Relaxed structures from a DFT study of Ti on Mo's site beside a vacancy of S in free-standing monolayer 2H-MoS2

They can include metastable forms and reference structures, such as a clean host or a free molecule. Learned potentials proposed many of the starting structures, and made any amorphous part.

A slab (Mo35S71Ti, charge +1, net moment 1 μB), relaxed in HSE06:
107
Lattice="18.902 0 0 -9.451 16.3696 0 0 0 19" pbc="T T F"
S -7.794 15.365 7.864
S 7.793 15.382 7.897
S 6.323 1.833 8.009
S 9.449 1.826 8.021
S 12.577 1.833 8.003
S 15.704 1.835 7.953
S 3.199 1.858 7.966
S -1.627 4.607 7.963
S 1.629 4.568 7.981
S 4.747 4.57 8.029
S 7.882 4.559 8.032
S 11.019 4.559 8.032
S 14.155 4.57 8.023
S -3.163 7.294 8.027
S 0.003 7.272 8.024
S 3.162 7.285 8.025
S 6.307 7.279 8.035
S 9.451 7.276 8.037
S 12.596 7.281 8.035
S -4.719 9.994 8.027
S -1.574 9.998 8.025
S 1.573 9.997 8.023
S 4.719 9.99 8.022
S 7.872 9.986 8.023
S 11.032 9.986 8.026
S -6.273 12.688 7.998
S -3.141 12.722 8.015
S -0.002 12.724 8.018
S 3.137 12.717 8.009
S 6.277 12.687 7.992
S 9.457 12.688 7.987
S 4.675 15.442 7.977
S -4.696 15.457 7.99
S -1.567 15.458 8.011
S 1.56 15.457 8.009
S -0.005 1.785 8.288
Ti 9.516 16.115 9.341
Mo 3.16 0.033 9.489
Mo 12.59 0.007 9.546
Mo 14.162 2.733 9.547
Mo 1.656 2.792 9.512
Mo 17.249 2.842 9.474
Mo 0.004 5.425 9.547
Mo -4.724 13.639 9.548
Mo 4.718 13.633 9.542
Mo 7.864 13.615 9.512
Mo 11.043 13.603 9.517
Mo 6.266 16.361 9.483
Mo 6.309 0.005 9.551
Mo 9.449 0.001 9.564
Mo 4.748 2.737 9.558
Mo 7.882 2.734 9.573
Mo 11.022 2.732 9.571
Mo -3.162 5.477 9.574
Mo 3.159 5.475 9.579
Mo 6.311 5.465 9.584
Mo 9.451 5.46 9.586
Mo 12.594 5.465 9.582
Mo -4.729 8.188 9.585
Mo -1.577 8.181 9.574
Mo 1.581 8.179 9.572
Mo 4.727 8.185 9.582
Mo 7.878 8.185 9.584
Mo 11.025 8.184 9.585
Mo -6.291 10.901 9.571
Mo -3.147 10.91 9.574
Mo 0 10.908 9.572
Mo 3.148 10.908 9.57
Mo 6.292 10.899 9.566
Mo 9.45 10.903 9.562
Mo -1.574 13.641 9.564
Mo 1.573 13.638 9.562
S 15.79 1.819 11.047
S -7.897 15.493 11.031
S 7.884 15.495 10.995
S 3.139 1.821 11.073
S 6.307 1.815 11.112
S 9.452 1.816 11.12
S 12.602 1.817 11.106
S -1.57 4.539 11.105
S 1.576 4.529 11.107
S 4.736 4.548 11.119
S 7.88 4.546 11.132
S 11.024 4.545 11.13
S 14.17 4.542 11.114
S 0.003 7.247 11.105
S -3.152 7.283 11.131
S 3.152 7.283 11.132
S 6.304 7.281 11.135
S 9.451 7.278 11.136
S 12.598 7.279 11.136
S -4.721 10.009 11.13
S -1.572 10 11.123
S 1.574 10 11.121
S 4.722 10.007 11.125
S 7.875 10.01 11.122
S 11.025 10.009 11.124
S -6.301 12.735 11.099
S -3.155 12.74 11.111
S 0 12.733 11.114
S 3.153 12.736 11.108
S 6.304 12.734 11.091
S 9.455 12.745 11.078
S -4.748 15.481 11.07
S -1.58 15.462 11.11
S 1.577 15.462 11.106
S 4.729 15.467 11.07

A slab (Mo35S71Ti, charge +1, net moment 3 μB), relaxed in HSE06:
107
Lattice="18.902 0 0 -9.451 16.3696 0 0 0 19" pbc="T T F"
S 3.166 1.839 7.95
S 15.736 1.839 7.949
S -1.609 4.582 7.936
S 1.609 4.582 7.936
S -7.812 15.41 7.892
S 7.813 15.41 7.892
S 0 1.826 8.041
S 6.312 1.831 7.992
S 9.451 1.825 8.004
S 12.589 1.83 7.992
S 4.738 4.559 7.998
S 7.879 4.553 8.009
S 11.022 4.553 8.009
S 14.164 4.559 7.998
S -3.161 7.285 7.996
S 0 7.287 7.987
S 3.16 7.285 7.996
S 6.305 7.276 8.006
S 9.451 7.272 8.008
S 12.597 7.276 8.006
S -4.721 9.996 7.997
S -1.575 10.005 7.996
S 1.575 10.005 7.996
S 4.721 9.995 7.997
S 7.872 9.989 7.998
S 11.03 9.989 7.998
S -6.285 12.702 7.978
S -3.141 12.724 7.991
S 0 12.73 7.996
S 3.14 12.724 7.991
S 6.284 12.702 7.978
S 9.451 12.701 7.963
S -4.686 15.449 7.971
S 4.686 15.449 7.97
S -1.566 15.461 7.995
S 1.565 15.461 7.995
Ti 9.452 16.233 9.35
Mo 6.307 0.007 9.536
Mo 9.451 0.003 9.548
Mo 12.595 0.007 9.535
Mo 4.723 2.731 9.533
Mo 14.179 2.731 9.532
Mo -1.592 2.813 9.463
Mo 1.591 2.813 9.464
Mo 0 5.438 9.506
Mo -3.152 5.464 9.542
Mo 3.152 5.464 9.542
Mo -1.578 8.184 9.541
Mo 1.577 8.184 9.541
Mo -6.294 10.903 9.542
Mo -3.15 10.911 9.546
Mo 0 10.911 9.545
Mo 3.149 10.911 9.546
Mo 6.294 10.904 9.542
Mo 9.451 10.909 9.537
Mo -4.722 13.638 9.528
Mo -1.574 13.641 9.544
Mo 1.573 13.641 9.544
Mo 4.721 13.638 9.528
Mo 7.878 13.623 9.499
Mo 11.023 13.623 9.499
Mo -6.276 16.364 9.485
Mo 6.275 16.364 9.485
Mo 7.876 2.732 9.553
Mo 11.025 2.732 9.553
Mo 6.302 5.461 9.556
Mo 9.451 5.459 9.56
Mo 12.6 5.461 9.555
Mo -4.727 8.185 9.552
Mo 4.726 8.185 9.553
Mo 7.877 8.183 9.556
Mo 11.025 8.183 9.556
S 3.088 1.82 11.03
S 15.813 1.82 11.03
S -7.895 15.503 10.999
S 7.895 15.503 10.998
S 6.291 1.82 11.091
S 9.451 1.819 11.101
S 12.611 1.82 11.09
S -1.551 4.533 11.071
S 1.551 4.533 11.071
S 4.721 4.544 11.091
S 7.874 4.547 11.106
S 11.027 4.547 11.106
S 14.181 4.544 11.091
S -3.147 7.277 11.095
S 0 7.256 11.073
S 3.147 7.277 11.096
S 6.3 7.278 11.106
S 9.451 7.277 11.108
S 12.601 7.278 11.105
S -4.724 10.006 11.099
S -1.574 10 11.093
S 1.574 10 11.093
S 4.723 10.006 11.099
S 7.876 10.009 11.094
S 11.026 10.008 11.094
S -6.31 12.737 11.071
S -3.154 12.734 11.089
S 0 12.731 11.094
S 3.154 12.735 11.089
S 6.31 12.737 11.071
S 9.451 12.743 11.064
S -4.731 15.466 11.065
S -1.578 15.462 11.092
S 1.578 15.462 11.091
S 4.73 15.466 11.065

A slab (Mo35S71Ti, charge +1, net moment 1 μB), relaxed in HSE06:
107
Lattice="18.902 0 0 -9.451 16.3696 0 0 0 19" pbc="T T F"
S -7.792 15.365 7.861
S 7.791 15.383 7.895
S 6.323 1.835 8.011
S 9.449 1.828 8.023
S 12.576 1.835 8.003
S 15.703 1.836 7.952
S 3.201 1.861 7.965
S -1.628 4.612 7.964
S 1.629 4.57 7.984
S 4.747 4.573 8.031
S 7.882 4.561 8.035
S 11.018 4.561 8.034
S 14.154 4.573 8.024
S -3.164 7.297 8.03
S 0.003 7.274 8.027
S 3.161 7.287 8.028
S 6.306 7.281 8.038
S 9.451 7.277 8.039
S 12.595 7.284 8.038
S -4.719 9.995 8.029
S -1.575 10 8.028
S 1.572 9.998 8.027
S 4.717 9.991 8.025
S 7.871 9.987 8.024
S 11.031 9.988 8.028
S -6.272 12.688 7.998
S -3.141 12.723 8.016
S -0.003 12.725 8.02
S 3.135 12.717 8.01
S 6.276 12.688 7.992
S 9.456 12.689 7.987
S 4.673 15.443 7.977
S -4.695 15.459 7.99
S -1.568 15.459 8.012
S 1.558 15.459 8.01
S -0.005 1.787 8.29
Ti 9.517 16.114 9.336
Mo 3.16 0.036 9.488
Mo 12.589 0.009 9.546
Mo 14.161 2.734 9.547
Mo 1.657 2.793 9.513
Mo 17.247 2.845 9.473
Mo 0.003 5.427 9.55
Mo -4.725 13.64 9.549
Mo 4.717 13.635 9.542
Mo 7.863 13.616 9.511
Mo 11.043 13.604 9.516
Mo 6.265 16.362 9.481
Mo 6.309 0.008 9.552
Mo 9.448 0.003 9.566
Mo 4.748 2.739 9.56
Mo 7.881 2.737 9.575
Mo 11.021 2.734 9.572
Mo -3.163 5.48 9.576
Mo 3.158 5.476 9.582
Mo 6.31 5.467 9.587
Mo 9.451 5.462 9.588
Mo 12.593 5.467 9.584
Mo -4.729 8.19 9.588
Mo -1.578 8.183 9.577
Mo 1.58 8.181 9.576
Mo 4.726 8.187 9.585
Mo 7.877 8.187 9.587
Mo 11.024 8.186 9.588
Mo -6.292 10.903 9.573
Mo -3.148 10.912 9.576
Mo -0.001 10.91 9.575
Mo 3.147 10.91 9.572
Mo 6.291 10.901 9.567
Mo 9.45 10.905 9.563
Mo -1.574 13.643 9.566
Mo 1.572 13.64 9.563
S 15.79 1.82 11.046
S -7.897 15.493 11.029
S 7.884 15.498 10.992
S 3.14 1.822 11.075
S 6.307 1.817 11.113
S 9.452 1.818 11.121
S 12.602 1.819 11.106
S -1.571 4.54 11.107
S 1.575 4.529 11.109
S 4.735 4.55 11.122
S 7.88 4.548 11.135
S 11.024 4.546 11.132
S 14.169 4.543 11.116
S 0.002 7.249 11.109
S -3.153 7.285 11.134
S 3.151 7.284 11.135
S 6.303 7.283 11.138
S 9.45 7.28 11.139
S 12.597 7.281 11.139
S -4.722 10.011 11.132
S -1.573 10.003 11.126
S 1.574 10.002 11.124
S 4.722 10.009 11.128
S 7.874 10.013 11.124
S 11.024 10.012 11.125
S -6.302 12.738 11.099
S -3.156 12.743 11.112
S 0 12.735 11.117
S 3.153 12.738 11.11
S 6.304 12.737 11.091
S 9.455 12.748 11.077
S -4.749 15.484 11.07
S -1.581 15.464 11.112
S 1.577 15.464 11.108
S 4.729 15.47 11.07

A slab (Mo35S71Ti, net moment 2 μB), relaxed in HSE06:
107
Lattice="18.902 0 0 -9.451 16.3696 0 0 0 19" pbc="T T F"
S 3.174 1.848 7.918
S 15.728 1.848 7.916
S -1.607 4.559 7.914
S 1.608 4.557 7.914
S -7.847 15.414 7.913
S 7.845 15.413 7.912
S 0 1.827 7.981
S 6.312 1.829 7.974
S 9.451 1.826 7.986
S 12.59 1.829 7.973
S 4.737 4.558 7.978
S 7.879 4.554 7.99
S 11.022 4.554 7.99
S 14.164 4.559 7.977
S -3.157 7.279 7.971
S 0 7.277 7.959
S 3.157 7.279 7.971
S 6.304 7.278 7.988
S 9.451 7.277 7.994
S 12.597 7.277 7.988
S -4.721 9.994 7.981
S -1.575 10.002 7.972
S 1.574 10.001 7.972
S 4.72 9.994 7.981
S 7.876 9.999 7.984
S 11.027 9.999 7.985
S -6.268 12.703 7.96
S -3.139 12.727 7.972
S 0 12.73 7.974
S 3.138 12.726 7.97
S 6.268 12.703 7.959
S 9.452 12.732 7.978
S -4.704 15.461 7.958
S -1.567 15.462 7.973
S 1.567 15.462 7.972
S 4.703 15.46 7.956
Mo -1.594 2.761 9.43
Mo 1.594 2.76 9.432
Ti 9.451 16.341 9.387
Mo 3.152 0.031 9.469
Mo 6.307 0.004 9.515
Mo 9.451 0.001 9.527
Mo 12.594 0.004 9.514
Mo 15.75 0.03 9.466
Mo 4.723 2.733 9.513
Mo 7.875 2.733 9.533
Mo 11.027 2.733 9.533
Mo 14.179 2.734 9.512
Mo 0.001 5.427 9.475
Mo -3.147 5.459 9.515
Mo 3.146 5.459 9.515
Mo 6.302 5.461 9.535
Mo 9.451 5.46 9.541
Mo 12.599 5.461 9.535
Mo -4.722 8.181 9.531
Mo -1.576 8.178 9.515
Mo 1.576 8.178 9.515
Mo 4.722 8.181 9.531
Mo 7.874 8.189 9.539
Mo 11.027 8.188 9.539
Mo -6.293 10.906 9.528
Mo -3.145 10.91 9.524
Mo 0 10.909 9.521
Mo 3.144 10.91 9.524
Mo 6.293 10.906 9.527
Mo 9.451 10.918 9.527
Mo -7.825 13.624 9.499
Mo -4.717 13.639 9.512
Mo -1.572 13.642 9.522
Mo 1.572 13.642 9.521
Mo 4.716 13.639 9.51
Mo 7.825 13.625 9.498
S 3.091 1.827 11.022
S 15.812 1.827 11.02
S -1.546 4.505 11.029
S 1.547 4.506 11.03
S 0 7.241 11.044
S 9.451 12.764 11.041
S -7.893 15.496 10.989
S -4.742 15.479 11.041
S 4.742 15.479 11.039
S 7.891 15.494 10.987
S 6.29 1.817 11.069
S 9.451 1.819 11.079
S 12.613 1.818 11.068
S 4.716 4.545 11.068
S 7.873 4.548 11.086
S 11.029 4.548 11.086
S 14.186 4.545 11.068
S -3.139 7.268 11.071
S 3.14 7.268 11.072
S 6.296 7.278 11.085
S 9.451 7.28 11.088
S 12.605 7.277 11.085
S -4.717 10.001 11.077
S -1.571 9.994 11.069
S 1.57 9.994 11.068
S 4.716 10.001 11.076
S 7.875 10.014 11.08
S 11.026 10.013 11.08
S -6.28 12.732 11.068
S -3.147 12.735 11.068
S 0 12.73 11.069
S 3.146 12.735 11.067
S 6.28 12.731 11.066
S -1.578 15.461 11.071
S 1.578 15.461 11.07

A slab (Mo35S71Ti), relaxed in HSE06:
107
Lattice="18.902 0 0 -9.451 16.3696 0 0 0 19" pbc="T T F"
S 3.202 1.851 7.937
S 15.7 1.851 7.937
S -7.811 15.375 7.877
S 7.811 15.375 7.877
S 6.322 1.834 7.993
S 9.451 1.829 8.009
S 12.58 1.834 7.993
S -1.628 4.577 7.951
S 1.628 4.577 7.951
S 4.747 4.572 8.011
S 7.882 4.562 8.02
S 11.02 4.562 8.02
S 14.155 4.572 8.011
S -3.161 7.29 8.008
S 0 7.272 8
S 3.161 7.29 8.008
S 6.306 7.284 8.023
S 9.451 7.282 8.028
S 12.596 7.284 8.023
S -4.719 9.995 8.012
S -1.573 10 8.006
S 1.573 10 8.006
S 4.719 9.995 8.012
S 7.873 9.996 8.015
S 11.029 9.996 8.015
S -6.273 12.694 7.981
S -3.139 12.723 7.996
S 0 12.727 8.002
S 3.139 12.723 7.996
S 6.273 12.694 7.981
S 9.451 12.706 7.989
S -4.696 15.456 7.971
S -1.565 15.46 7.994
S 1.565 15.46 7.994
S 4.696 15.456 7.971
S 0 1.775 8.261
Ti 9.451 16.139 9.357
Mo 3.161 0.034 9.47
Mo 6.31 0.006 9.533
Mo 9.451 0.002 9.549
Mo 12.592 0.006 9.533
Mo 15.741 0.034 9.47
Mo 4.741 2.738 9.536
Mo 14.161 2.738 9.536
Mo 1.648 2.795 9.466
Mo 17.254 2.795 9.466
Mo 0 5.424 9.52
Mo -7.844 13.617 9.509
Mo -4.721 13.637 9.531
Mo -1.573 13.642 9.546
Mo 1.573 13.642 9.546
Mo 4.721 13.637 9.531
Mo 7.844 13.617 9.509
Mo 7.879 2.736 9.558
Mo 11.023 2.736 9.558
Mo -3.155 5.476 9.556
Mo 3.155 5.476 9.556
Mo 6.308 5.468 9.569
Mo 9.451 5.464 9.574
Mo 12.594 5.468 9.569
Mo -4.724 8.188 9.568
Mo -1.577 8.18 9.552
Mo 1.577 8.18 9.552
Mo 4.724 8.188 9.568
Mo 7.875 8.19 9.573
Mo 11.027 8.19 9.573
Mo -6.29 10.907 9.557
Mo -3.145 10.911 9.555
Mo 0 10.909 9.553
Mo 3.145 10.911 9.555
Mo 6.29 10.907 9.557
Mo 9.451 10.911 9.554
S 3.122 1.824 11.047
S 15.78 1.824 11.047
S -7.889 15.492 11.01
S -4.749 15.483 11.05
S 4.749 15.483 11.05
S 7.889 15.492 11.01
S 6.3 1.817 11.093
S 9.451 1.817 11.104
S 12.602 1.817 11.093
S -1.565 4.522 11.077
S 1.565 4.522 11.077
S 4.727 4.548 11.1
S 7.877 4.548 11.117
S 11.025 4.548 11.117
S 14.174 4.548 11.1
S 0 7.242 11.081
S -3.146 7.28 11.112
S 3.146 7.28 11.112
S 6.3 7.283 11.121
S 9.451 7.283 11.123
S 12.602 7.283 11.121
S -4.718 10.01 11.111
S -1.571 9.999 11.102
S 1.571 9.999 11.102
S 4.718 10.01 11.111
S 7.875 10.017 11.111
S 11.027 10.017 11.111
S -6.294 12.739 11.088
S -3.152 12.741 11.093
S 0 12.734 11.096
S 3.152 12.741 11.093
S 6.294 12.739 11.088
S 9.451 12.759 11.063
S -1.58 15.463 11.092
S 1.58 15.463 11.092

A slab (Mo35S71Ti, charge -1, net moment 1 μB), relaxed in r2SCAN+rVV10:
107
Lattice="19.0338 0 0 -9.5169 16.4837 0 0 0 19" pbc="T T F"
S 3.191 1.851 7.92
S 15.843 1.852 7.921
S -1.615 4.59 7.918
S 1.614 4.59 7.916
S -7.906 15.521 7.892
S 7.905 15.521 7.892
S -0.002 1.815 8.002
S 6.352 1.839 7.975
S 9.517 1.836 7.99
S 12.682 1.839 7.977
S 4.766 4.588 7.982
S 7.933 4.584 7.996
S 11.101 4.584 7.996
S 14.267 4.589 7.982
S -3.178 7.33 7.978
S 0 7.331 7.963
S 3.178 7.33 7.977
S 6.346 7.328 7.995
S 9.516 7.327 8.001
S 12.687 7.328 7.995
S -4.755 10.066 7.986
S -1.586 10.072 7.978
S 1.586 10.072 7.978
S 4.755 10.067 7.986
S 7.928 10.069 7.991
S 11.105 10.069 7.991
S -6.33 12.799 7.965
S -3.166 12.814 7.976
S 0 12.818 7.979
S 3.166 12.814 7.977
S 6.33 12.8 7.966
S 9.516 12.808 7.972
S -4.743 15.563 7.955
S -1.581 15.567 7.977
S 1.58 15.567 7.977
S 4.741 15.563 7.957
Mo -1.59 2.779 9.438
Mo 1.59 2.778 9.436
Ti 9.515 16.401 9.386
Mo 3.17 0.023 9.472
Mo 6.345 0.001 9.524
Mo 9.517 -0.001 9.538
Mo 12.688 0.001 9.525
Mo 15.864 0.024 9.472
Mo 4.752 2.749 9.52
Mo 7.928 2.748 9.544
Mo 11.106 2.748 9.545
Mo 14.282 2.75 9.522
Mo -3.164 5.495 9.528
Mo 0 5.47 9.488
Mo 3.163 5.495 9.527
Mo 6.342 5.497 9.547
Mo 12.691 5.497 9.548
Mo -4.753 8.239 9.545
Mo -1.586 8.237 9.528
Mo 1.586 8.236 9.528
Mo 4.753 8.24 9.545
Mo -6.336 10.987 9.54
Mo -3.168 10.986 9.537
Mo 0 10.985 9.534
Mo 3.168 10.986 9.537
Mo 6.336 10.987 9.541
Mo 9.516 10.991 9.539
Mo -7.915 13.725 9.506
Mo -4.757 13.734 9.522
Mo -1.585 13.735 9.533
Mo 1.585 13.735 9.534
Mo 4.757 13.734 9.523
Mo 7.915 13.727 9.507
Mo 9.517 5.495 9.554
Mo 7.928 8.244 9.552
Mo 11.105 8.244 9.552
S 3.098 1.834 11.032
S 15.935 1.835 11.035
S -7.96 15.616 11.014
S 7.961 15.617 11.015
S 6.327 1.827 11.086
S 9.517 1.828 11.098
S 12.707 1.827 11.087
S -1.55 4.531 11.052
S 1.549 4.53 11.051
S 4.743 4.572 11.086
S 7.925 4.576 11.105
S 11.108 4.576 11.106
S 14.29 4.572 11.088
S -3.16 7.316 11.092
S 0 7.294 11.065
S 3.159 7.316 11.092
S 6.338 7.327 11.105
S 9.516 7.33 11.108
S 12.695 7.328 11.105
S -4.751 10.074 11.098
S -1.582 10.065 11.089
S 1.582 10.065 11.089
S 4.751 10.074 11.098
S 7.929 10.084 11.1
S 11.105 10.085 11.1
S -6.344 12.832 11.083
S -3.176 12.825 11.086
S -0.001 12.818 11.089
S 3.175 12.825 11.087
S 6.345 12.832 11.083
S 9.517 12.846 11.068
S -4.785 15.585 11.057
S -1.594 15.568 11.088
S 1.593 15.567 11.088
S 4.785 15.585 11.057

A slab (Mo35S71Ti, charge -1, net moment 3 μB), relaxed in r2SCAN+rVV10:
107
Lattice="19.0338 0 0 -9.5169 16.4837 0 0 0 19" pbc="T T F"
S 3.228 1.834 7.9
S 15.806 1.816 7.892
S 1.605 4.619 7.909
S -1.604 4.661 7.892
S -7.902 15.521 7.907
S 7.901 15.533 7.928
S -0.003 1.842 8.019
S 6.366 1.83 7.973
S 9.515 1.83 7.987
S 12.665 1.829 7.968
S 4.77 4.588 7.975
S 7.934 4.582 7.991
S 11.096 4.582 7.989
S 14.26 4.591 7.966
S 0.004 7.347 7.97
S 3.179 7.342 7.976
S 6.347 7.331 7.995
S 9.515 7.33 7.999
S 12.684 7.334 7.992
S -3.182 7.353 7.973
S -4.756 10.076 7.992
S -1.584 10.08 7.987
S 1.586 10.078 7.987
S 4.755 10.071 7.993
S 7.929 10.072 7.997
S 11.103 10.073 7.998
S -6.329 12.802 7.98
S -3.162 12.814 7.985
S 0.001 12.816 7.989
S 3.161 12.809 7.985
S 6.331 12.8 7.979
S 9.52 12.812 7.983
S 4.722 15.545 7.963
S -4.733 15.556 7.964
S -1.577 15.561 7.981
S 1.574 15.56 7.982
Mo 1.665 2.759 9.417
Mo 17.367 2.82 9.379
Ti -9.458 16.43 9.411
Mo 3.186 0.021 9.483
Mo 12.677 0 9.527
Mo 4.766 2.739 9.514
Mo 7.933 2.747 9.542
Mo 11.101 2.746 9.54
Mo 14.27 2.738 9.503
Mo -3.174 5.511 9.508
Mo 0.003 5.489 9.491
Mo 3.168 5.503 9.514
Mo 6.346 5.496 9.542
Mo 12.687 5.496 9.538
Mo -4.758 8.246 9.545
Mo -1.586 8.246 9.534
Mo 1.589 8.244 9.535
Mo 4.755 8.241 9.547
Mo -6.337 10.988 9.549
Mo -3.167 10.989 9.547
Mo 0.001 10.988 9.546
Mo 3.168 10.987 9.548
Mo 6.337 10.985 9.549
Mo 9.515 10.993 9.548
Mo -7.915 13.722 9.522
Mo -4.75 13.733 9.532
Mo -1.582 13.734 9.543
Mo 1.584 13.733 9.544
Mo 4.748 13.726 9.533
Mo 7.917 13.734 9.52
Mo -3.162 16.481 9.529
Mo -0.001 16.48 9.542
Mo 6.323 16.474 9.482
Mo 9.516 5.495 9.55
Mo 7.929 8.244 9.554
Mo 11.103 8.244 9.553
S 3.131 1.824 11.048
S 15.921 1.831 11.018
S -1.569 4.539 11.029
S 1.57 4.521 11.033
S -7.942 15.617 11.037
S 7.948 15.62 11.013
S 6.336 1.828 11.086
S 9.517 1.829 11.098
S 12.702 1.832 11.082
S 4.744 4.57 11.074
S 7.926 4.576 11.102
S 11.108 4.576 11.098
S 14.289 4.568 11.067
S -3.166 7.319 11.088
S 0.002 7.303 11.072
S 3.163 7.314 11.092
S 6.339 7.322 11.104
S 9.516 7.326 11.108
S 12.693 7.322 11.102
S -4.753 10.074 11.105
S -1.583 10.067 11.101
S 1.584 10.066 11.101
S 4.753 10.07 11.106
S 7.929 10.08 11.107
S 11.104 10.08 11.106
S -6.339 12.83 11.092
S -3.171 12.824 11.098
S 0 12.819 11.102
S 3.17 12.82 11.1
S 6.343 12.828 11.092
S 9.52 12.844 11.083
S -4.77 15.581 11.066
S -1.589 15.568 11.096
S 1.588 15.568 11.095
S 4.761 15.573 11.067

A slab (Mo35S71Ti, charge -2), relaxed in r2SCAN+rVV10:
107
Lattice="19.0338 0 0 -9.5169 16.4837 0 0 0 19" pbc="T T F"
S 0 1.823 7.869
S 3.165 1.847 7.942
S 15.868 1.846 7.941
S -1.599 4.579 7.925
S 1.599 4.579 7.925
S -7.927 15.545 7.926
S 7.927 15.545 7.925
S 6.342 1.835 8.004
S 9.516 1.834 8.02
S 12.691 1.835 8.004
S 4.76 4.582 7.999
S 7.93 4.578 8.023
S 11.103 4.578 8.023
S 14.274 4.582 7.998
S -3.175 7.327 7.993
S 0 7.345 7.969
S 3.175 7.327 7.993
S 6.344 7.325 8.018
S 9.517 7.324 8.026
S 12.689 7.325 8.017
S -4.755 10.07 8.008
S -1.587 10.08 7.997
S 1.586 10.08 7.997
S 4.754 10.07 8.008
S 7.928 10.07 8.015
S 11.105 10.07 8.015
S -6.336 12.81 7.991
S -3.168 12.82 8.002
S 0 12.824 8.004
S 3.167 12.82 8.002
S 6.335 12.81 7.991
S 9.517 12.814 7.994
S -4.75 15.565 7.983
S -1.583 15.569 8.006
S 1.582 15.569 8.006
S 4.749 15.565 7.982
Ti 0 0.022 9.422
Mo -1.525 2.753 9.436
Mo 1.524 2.753 9.436
Mo 3.16 0.021 9.5
Mo 15.873 0.02 9.499
Mo 4.733 2.748 9.538
Mo 14.301 2.748 9.537
Mo -3.155 5.485 9.534
Mo 0 5.481 9.487
Mo 3.154 5.486 9.535
Mo -1.584 8.24 9.542
Mo 1.583 8.24 9.542
Mo -7.925 13.734 9.531
Mo -4.759 13.738 9.548
Mo 4.759 13.738 9.548
Mo 7.924 13.734 9.53
Mo 6.338 -0.002 9.553
Mo 12.695 -0.002 9.552
Mo 7.922 2.744 9.572
Mo 11.111 2.744 9.572
Mo 6.335 5.492 9.569
Mo 9.517 5.492 9.58
Mo 12.698 5.492 9.569
Mo -4.749 8.238 9.564
Mo 4.748 8.238 9.564
Mo 7.927 8.242 9.575
Mo 11.107 8.242 9.575
Mo -6.336 10.991 9.562
Mo -3.168 10.989 9.559
Mo 0 10.989 9.555
Mo 3.168 10.989 9.559
Mo 6.336 10.991 9.562
Mo 9.516 10.993 9.562
Mo -1.586 13.737 9.56
Mo 1.585 13.737 9.56
Mo 0 16.482 9.567
S 3.053 1.837 11.042
S 15.98 1.836 11.041
S -7.977 15.629 11.037
S 7.976 15.629 11.037
S 6.308 1.828 11.11
S 9.517 1.828 11.125
S 12.725 1.828 11.109
S -1.522 4.513 11.053
S 1.521 4.513 11.054
S 4.726 4.567 11.104
S 7.919 4.574 11.129
S 11.114 4.574 11.128
S 14.307 4.567 11.103
S -3.15 7.306 11.104
S 0 7.295 11.075
S 3.15 7.306 11.104
S 6.331 7.324 11.125
S 9.517 7.328 11.131
S 12.702 7.324 11.124
S -4.75 10.073 11.118
S -1.582 10.065 11.108
S 1.581 10.065 11.108
S 4.75 10.073 11.118
S 7.927 10.085 11.121
S 11.106 10.085 11.121
S -6.351 12.838 11.105
S -3.178 12.826 11.111
S 0 12.819 11.114
S 3.177 12.826 11.111
S 6.35 12.838 11.105
S 9.516 12.847 11.094
S -4.793 15.586 11.086
S -1.596 15.568 11.116
S 1.596 15.568 11.115
S 4.793 15.586 11.086

A slab (Mo35S71Ti, charge -2), relaxed in HSE06:
107
Lattice="18.902 0 0 -9.451 16.3696 0 0 0 19" pbc="T T F"
S 0 1.81 7.877
S -1.588 4.545 7.935
S 1.589 4.544 7.936
S -7.871 15.439 7.934
S 7.872 15.438 7.932
S 3.144 1.837 7.954
S 6.299 1.823 8.014
S 9.45 1.822 8.029
S 12.602 1.823 8.012
S 15.758 1.836 7.95
S 7.876 4.547 8.032
S 11.026 4.547 8.031
S 4.728 4.551 8.009
S 14.174 4.551 8.007
S -3.153 7.276 8.002
S 0 7.294 7.976
S 3.153 7.276 8.002
S 6.3 7.274 8.026
S 9.451 7.273 8.034
S 12.602 7.274 8.026
S -4.722 10 8.017
S -1.576 10.011 8.005
S 1.576 10.011 8.005
S 4.722 10 8.017
S 7.873 10 8.023
S 11.029 9.999 8.023
S -6.292 12.721 8
S -3.147 12.732 8.011
S 0 12.736 8.013
S 3.146 12.732 8.01
S 6.292 12.721 7.999
S 9.451 12.724 8.002
S -4.718 15.459 7.993
S -1.573 15.463 8.016
S 1.571 15.462 8.015
S 4.717 15.458 7.991
Ti -0.001 0.021 9.423
Mo -1.514 2.734 9.437
Mo 1.514 2.734 9.439
Mo 3.14 0.024 9.504
Mo 15.762 0.024 9.5
Mo 4.702 2.732 9.54
Mo 14.2 2.731 9.537
Mo -3.134 5.447 9.535
Mo 0 5.443 9.486
Mo 3.134 5.447 9.537
Mo -1.572 8.183 9.541
Mo 1.572 8.183 9.542
Mo -7.871 13.637 9.531
Mo -4.727 13.644 9.549
Mo 4.727 13.643 9.548
Mo 7.87 13.637 9.53
Mo 6.295 0 9.554
Mo 9.451 -0.001 9.568
Mo 12.607 0 9.552
Mo 7.868 2.726 9.573
Mo 11.034 2.726 9.572
Mo 6.292 5.455 9.57
Mo 9.451 5.454 9.58
Mo 12.61 5.455 9.569
Mo -4.716 8.18 9.564
Mo 4.716 8.181 9.564
Mo 7.872 8.185 9.575
Mo 11.03 8.185 9.575
Mo -6.293 10.914 9.562
Mo -3.147 10.913 9.559
Mo 0 10.913 9.555
Mo 3.146 10.913 9.559
Mo 6.293 10.914 9.562
Mo 9.451 10.915 9.562
Mo -1.575 13.642 9.561
Mo 1.575 13.642 9.56
S 3.035 1.827 11.038
S 15.867 1.825 11.034
S -1.509 4.482 11.047
S 1.51 4.483 11.047
S -7.921 15.52 11.032
S 7.92 15.519 11.031
S 6.266 1.816 11.103
S 9.451 1.816 11.117
S 12.636 1.816 11.101
S 4.695 4.537 11.098
S 7.866 4.543 11.121
S 11.037 4.543 11.121
S 14.207 4.536 11.096
S 0 7.244 11.066
S -3.128 7.255 11.096
S 3.128 7.256 11.096
S 6.288 7.274 11.117
S 9.451 7.278 11.123
S 12.614 7.273 11.117
S -4.717 10.003 11.11
S -1.571 9.995 11.099
S 1.571 9.995 11.099
S 4.717 10.004 11.11
S 7.873 10.015 11.112
S 11.029 10.014 11.113
S -6.307 12.748 11.097
S -3.156 12.737 11.104
S 0 12.73 11.106
S 3.156 12.737 11.103
S 6.307 12.749 11.097
S 9.451 12.758 11.085
S -4.76 15.479 11.081
S -1.585 15.461 11.108
S 1.585 15.461 11.107
S 4.76 15.479 11.078
